Relaxed point defects in Ba3IrPt2Ca3 (P-62m)

Each is one defect in a periodic cell, named by the atoms that it adds and removes. Nearby atoms may have rearranged, and its site needn't be the most stable one. Unless it was free, the lattice is the bulk crystal's, which may come from another functional.

One interstitial H atom (Ba6Ca6HIr2Pt4), relaxed in r2SCAN with the lattice free:
19
Lattice="8.1401 0.0517 0 4.0252 -7.0754 0 0 0 -9.3289" pbc="T T T"
Ca 5.092 -5.308 -7.132
Ca 10.241 -7.021 -6.987
Pt 8.158 -4.679 -7.028
Pt 4.104 -2.338 -7.028
Ca 1.034 -1.705 -6.987
Ir 4.134 -6.968 -4.694
Ba 7.431 -7.037 -4.694
H 4.983 -5.496 -4.694
Ba 2.425 -4.147 -4.694
Ba 6.437 -2.979 -4.694
Ca 10.241 -7.021 -2.401
Pt 8.158 -4.679 -2.361
Pt 4.104 -2.338 -2.361
Ca 1.034 -1.705 -2.401
Ca 5.092 -5.308 -2.256
Ba 10.504 -4.109 -0.03
Ba 6.532 -2.813 -0.03
Ir 0.041 -0.008 -0.03
Ba 3.425 -0.022 -0.03
